Relaxed structures: R-3m Bi2Te2Se(0001) on P-3m1 HfSe2(0001)

3 cells of Bi2Te2Se(0001) on 4 of HfSe2(0001), with [1-100] along [11-20]; the film is strained by +0.7% and +0.7% in the plane and +0.4% along its normal. The learned potential PET-MAD placed the film on the substrate, for up to three pairs of terminations. DFT then relaxed up to 6 Å on each side of the interface, with the rest of the substrate held and the rest of the film rigid, and the same atoms of each slab alone.

The interface (18 Bi, 16 Hf, 41 Se and 18 Te atoms), relaxed in r2SCAN+rVV10:
93
Lattice="7.5095 0 0 -3.7548 6.5034 0 0 0 67.2" pbc="T T F"
Se 1.875 1.083 7.106
Se 5.63 1.083 7.106
Se -0.002 4.334 7.106
Se 3.752 4.334 7.106
Hf 1.873 3.245 8.66
Hf 5.628 3.245 8.66
Hf -0.004 6.497 8.66
Hf 3.751 6.497 8.66
Se -0.002 2.17 10.211
Se 3.753 2.17 10.211
Se -1.879 5.422 10.211
Se 1.876 5.422 10.211
Se 1.877 1.084 13.317
Se 5.632 1.084 13.317
Se 0 4.336 13.317
Se 3.755 4.336 13.317
Hf 0 0 14.872
Hf 3.755 0 14.872
Hf -1.877 3.252 14.872
Hf 1.877 3.252 14.872
Se 0 2.168 16.427
Se 3.755 2.168 16.427
Se -1.877 5.419 16.427
Se 1.877 5.419 16.427
Se 1.877 1.084 19.507
Se 5.632 1.084 19.507
Se 0 4.336 19.507
Se 3.755 4.336 19.507
Hf 0 0 21.062
Hf 3.755 0 21.062
Hf -1.877 3.252 21.062
Hf 1.877 3.252 21.062
Se 0 2.168 22.617
Se 3.755 2.168 22.617
Se -1.877 5.419 22.617
Se 1.877 5.419 22.617
Se 1.869 1.087 25.702
Se 5.63 1.09 25.706
Se -0.008 4.339 25.701
Se 3.751 4.343 25.707
Hf -0.002 0.007 27.265
Hf 3.749 0.002 27.261
Hf 1.869 3.256 27.259
Hf 5.625 3.256 27.264
Se -0.007 2.178 28.832
Se 3.738 2.168 28.808
Se -1.878 5.42 28.829
Se 1.878 5.429 28.813
Te 0.901 0.419 32.277
Te 4.693 2.574 32.298
Te 0.89 4.719 32.288
Bi 3.408 0.402 34.015
Bi -0.337 2.57 34.042
Bi 3.414 4.743 34.014
Se 5.909 0.391 35.857
Se 2.176 2.572 35.857
Se -1.601 4.747 35.854
Bi 0.912 0.404 37.691
Bi 4.666 2.571 37.691
Bi 0.912 4.739 37.691
Te 3.414 0.403 39.44
Te -0.341 2.571 39.44
Te 3.414 4.739 39.44
Te 5.92 0.403 42.613
Te 2.165 2.57 42.613
Te -1.59 4.738 42.613
Bi 0.914 0.402 44.362
Bi 4.669 2.569 44.362
Bi 0.914 4.737 44.362
Se 3.415 0.403 46.202
Se -0.34 2.57 46.202
Se 3.415 4.738 46.202
Bi 5.918 0.404 48.043
Bi 2.163 2.571 48.043
Bi -1.592 4.739 48.043
Te 0.911 0.403 49.792
Te 4.665 2.571 49.792
Te 0.911 4.739 49.792
Te 3.416 0.403 52.966
Te -0.338 2.57 52.966
Te 3.416 4.738 52.966
Bi 5.92 0.402 54.714
Bi 2.165 2.569 54.714
Bi -1.589 4.737 54.714
Se 0.916 0.405 56.536
Se 4.671 2.573 56.536
Se 0.916 4.741 56.536
Bi 3.42 0.405 58.378
Bi -0.335 2.573 58.378
Bi 3.42 4.741 58.378
Te 5.925 0.406 60.121
Te 2.17 2.574 60.121
Te -1.584 4.742 60.121

The strained slab of R-3m Bi2Te2Se(0001) alone (18 Bi, 9 Se and 18 Te atoms), relaxed in r2SCAN+rVV10:
45
Lattice="7.5095 0 0 -3.7548 6.5034 0 0 0 40.96" pbc="T T F"
Te 0.909 0.402 6.567
Te 4.665 2.568 6.565
Te 0.909 4.735 6.563
Bi 3.412 0.406 8.307
Bi -0.345 2.573 8.308
Bi 3.411 4.738 8.307
Se 5.918 0.402 10.145
Se 2.161 2.572 10.148
Se -1.59 4.741 10.145
Bi 0.907 0.403 11.967
Bi 4.662 2.571 11.967
Bi 0.907 4.739 11.967
Te 3.409 0.403 13.716
Te -0.345 2.571 13.716
Te 3.409 4.738 13.716
Te 5.915 0.402 16.889
Te 2.16 2.57 16.889
Te -1.594 4.738 16.889
Bi 0.909 0.401 18.638
Bi 4.664 2.569 18.638
Bi 0.91 4.737 18.638
Se 3.411 0.402 20.478
Se -0.344 2.57 20.478
Se 3.411 4.738 20.478
Bi 5.914 0.403 22.32
Bi 2.159 2.571 22.32
Bi -1.596 4.739 22.32
Te 0.906 0.403 24.068
Te 4.661 2.571 24.068
Te 0.906 4.738 24.068
Te 3.412 0.402 27.242
Te -0.343 2.57 27.242
Te 3.412 4.738 27.242
Bi 5.916 0.401 28.99
Bi 2.161 2.569 28.99
Bi -1.594 4.737 28.99
Se 0.912 0.405 30.812
Se 4.667 2.572 30.812
Se 0.912 4.74 30.812
Bi 3.415 0.405 32.654
Bi -0.34 2.573 32.654
Bi 3.415 4.741 32.654
Te 5.921 0.406 34.397
Te 2.166 2.574 34.397
Te -1.589 4.742 34.397
